Relaxed structures from a DFT study of the aqueous cleavage of the In-N bond of In(OH)2(H2O)-NH2 (a cluster model of InN) by HBr; 3 further explicit waters, its parts already together

They can include metastable forms and fragments. Learned potentials proposed many of the starting structures.

The reactants' complex (1 Br, 13 H, 1 In, 1 N and 6 O atoms, singlet), relaxed in B3LYP-D4 in a continuum of water:
22
pbc="F F F"
O 2.149 0.257 1.018
In 0.205 -0.916 0.875
O 0.927 -2.475 1.982
O -1.787 -1.958 0.27
N 0.571 -0.94 -1.31
Br -2.7 -0.182 -2.306
O -0.955 2.209 -0.588
O 1.752 2.106 -0.828
O -0.808 0.717 1.643
H 2.302 0.628 1.902
H 0.277 -3.194 1.985
H -2.431 -1.994 0.996
H -2.233 -1.457 -0.462
H -0.293 -0.717 -1.831
H 0.896 -1.859 -1.627
H 1.28 -0.251 -1.582
H -1.446 1.619 -1.196
H -0.964 1.713 0.278
H 2.09 1.039 0.388
H 2.107 3 -0.708
H 0.761 2.205 -0.81
H -1.701 0.45 1.912

The products' complex (1 Br, 13 H, 1 In, 1 N and 6 O atoms, singlet), relaxed in B3LYP-D4 in a continuum of water:
22
pbc="F F F"
O -1.268 1.018 -2.141
In 0.318 1.743 -1.022
O -0.682 2.262 0.723
O 1.65 0.194 -0.579
N -1.31 -0.248 1.688
Br 1.543 3.7 -2.127
O 0.755 -2.27 -1.229
O 1.491 -0.864 1.9
O -1.857 -1.33 -0.886
H -0.992 0.847 -3.054
H -0.375 -0.613 1.959
H 2.544 0.377 -0.906
H -1.987 -0.372 2.445
H -1.624 -0.738 0.819
H -1.18 0.771 1.447
H -0.093 2.746 1.322
H 1.133 -1.375 -1.009
H 1.074 -2.853 -0.524
H 1.945 -0.294 2.537
H 1.625 -0.426 1.016
H -1.714 -0.479 -1.381
H -0.996 -1.795 -0.999

An intermediate (1 Br, 13 H, 1 In, 1 N and 6 O atoms, singlet), relaxed in B3LYP-D4 in a continuum of water:
22
pbc="F F F"
O -2.758 -0.274 0.667
In -0.939 -0.982 -0.064
O -0.31 -1.102 -2.042
O -0.465 1.264 -0.297
N 0.745 -0.992 1.411
Br -1.469 -3.572 0.27
O 2.279 -0.517 -2.185
O 2.228 1.263 -0.154
O -2.036 2.009 1.82
H -3.239 -0.985 1.115
H -0.452 -2.003 -2.373
H -0.892 1.738 0.458
H 0.513 1.422 -0.231
H 0.41 -0.755 2.35
H 1.455 -0.296 1.152
H 1.205 -1.905 1.473
H 1.303 -0.752 -2.179
H 2.447 -0.146 -3.064
H 2.358 0.669 -0.941
H 2.759 2.055 -0.327
H -2.69 2.702 1.646
H -2.453 1.161 1.495
